Relaxed structures: Pnma ZrGe(001) on I4/mmm Ba4Sb2O(001)

2 cells of ZrGe(001) on 2 of Ba4Sb2O(001), with [010] along [1-10]; the film is strained by +4.9% and −4.9% in the plane and +0.2% along its normal. The learned potential PET-MAD placed the film on the substrate, for up to three pairs of terminations. DFT then relaxed up to 6 Å on each side of the interface, with the rest of the substrate held and the rest of the film rigid, and the same atoms of each slab alone.

The interface (24 Ba, 20 Ge, 6 O, 12 Sb and 20 Zr atoms), relaxed in r2SCAN+rVV10:
82
Lattice="5.2513 5.2513 0 -5.2513 5.2513 0 0 0 51.84" pbc="T T F"
Ba 0 0.003 6.569
Ba 0 5.254 6.569
Sb -2.625 2.626 7.136
Sb 2.627 2.626 7.136
O -5.246 5.254 9.205
O 0.005 5.254 9.205
Ba 0.003 2.629 9.556
Ba -2.628 5.251 9.553
Ba 2.623 5.251 9.553
Ba 0.003 7.88 9.556
Sb -2.626 2.626 12.191
Sb 2.626 2.626 12.191
Ba 0 0 12.79
Ba 0 5.251 12.79
Ba -2.626 2.626 15.69
Ba 2.626 2.626 15.69
Sb 0 0 16.289
Sb 0 5.251 16.289
O -2.626 2.626 18.798
Ba 0 2.626 18.798
O 2.626 2.626 18.798
Ba -2.626 5.251 18.798
Ba 2.626 5.251 18.798
Ba 0 7.877 18.798
Sb 0 0 21.306
Sb 0 5.251 21.306
Ba -2.626 2.626 21.906
Ba 2.626 2.626 21.906
Ba 0 0 24.805
Ba 0 5.251 24.805
Sb -2.626 2.626 25.405
Sb 2.626 2.626 25.405
O 0.007 5.243 27.486
O 5.213 5.287 27.748
Ba 0.027 2.658 27.776
Ba 2.591 5.228 27.779
Ba -2.592 5.208 27.914
Ba 0.038 7.843 27.912
Sb -2.523 7.772 30.311
Ba 4.966 5.533 30.631
Sb 2.424 8.074 30.715
Ba 0.327 4.919 31.376
Zr -1.951 7.195 33.241
Ge 0.677 1.863 33.471
Ge 3.382 4.568 33.471
Zr 0.902 9.594 33.503
Ge -1.753 4.524 34.282
Ge 0.72 6.998 34.282
Zr 3.505 6.991 34.618
Zr 0.994 4.251 34.813
Zr -3.757 6.373 36.049
Zr -1.129 9.001 36.049
Ge -1.006 6.25 36.117
Ge 1.617 8.878 36.147
Ge 4.227 6.268 37.199
Ge 1.633 3.611 37.309
Zr -1.147 3.781 37.315
Zr 1.464 6.392 37.315
Zr -1.636 6.883 38.762
Zr 0.99 9.508 38.762
Ge 0.865 1.751 38.906
Ge 3.491 4.376 38.906
Ge -1.76 4.377 39.928
Ge 0.866 7.002 39.928
Zr 0.988 4.26 40.074
Zr 3.614 6.886 40.074
Zr -3.693 6.314 41.473
Zr -1.068 8.939 41.473
Ge -0.941 6.187 41.579
Ge 1.684 8.813 41.579
Ge 1.708 3.538 42.682
Zr -1.053 3.672 42.744
Ge 4.334 6.163 42.682
Zr 1.573 6.297 42.744
Zr -1.633 6.879 44.127
Zr 0.993 9.505 44.127
Ge 0.915 1.708 44.709
Ge 3.54 4.334 44.709
Ge -1.813 4.434 45.339
Zr 0.865 4.381 45.272
Zr 3.491 7.007 45.272
Ge 0.813 7.06 45.339

The strained slab of Pnma ZrGe(001) alone (20 Ge and 20 Zr atoms), relaxed in r2SCAN+rVV10:
40
Lattice="5.2513 5.2513 0 -5.2513 5.2513 0 0 0 25.6" pbc="T T F"
Ge 0.669 1.95 6.765
Ge 3.295 4.576 6.765
Zr -1.911 7.156 6.917
Zr 0.714 9.782 6.917
Ge -1.864 4.483 7.678
Ge 0.761 7.109 7.679
Zr 0.924 4.321 8.077
Zr 3.55 6.946 8.077
Zr -3.785 6.404 9.414
Zr -1.16 9.03 9.414
Ge -1.039 6.284 9.542
Ge 1.587 8.91 9.542
Ge 1.581 3.663 10.639
Ge 4.206 6.289 10.639
Zr -1.194 3.814 10.711
Zr 1.431 6.44 10.711
Zr -1.695 6.943 12.144
Zr 0.93 9.568 12.144
Ge 0.806 1.81 12.289
Ge 3.431 4.436 12.289
Ge -1.819 4.437 13.31
Ge 0.806 7.062 13.31
Zr 0.929 4.32 13.457
Zr 3.554 6.946 13.457
Zr -3.753 6.374 14.855
Zr -1.127 8.999 14.855
Ge -1.001 6.247 14.961
Ge 1.625 8.873 14.961
Ge 1.649 3.598 16.064
Zr -1.112 3.732 16.127
Ge 4.274 6.223 16.064
Zr 1.513 6.357 16.127
Zr -1.692 6.939 17.51
Zr 0.933 9.565 17.51
Ge 0.855 1.768 18.092
Ge 3.481 4.394 18.092
Zr 0.806 4.441 18.654
Ge -1.872 4.494 18.721
Ge 0.753 7.12 18.721
Zr 3.431 7.067 18.654
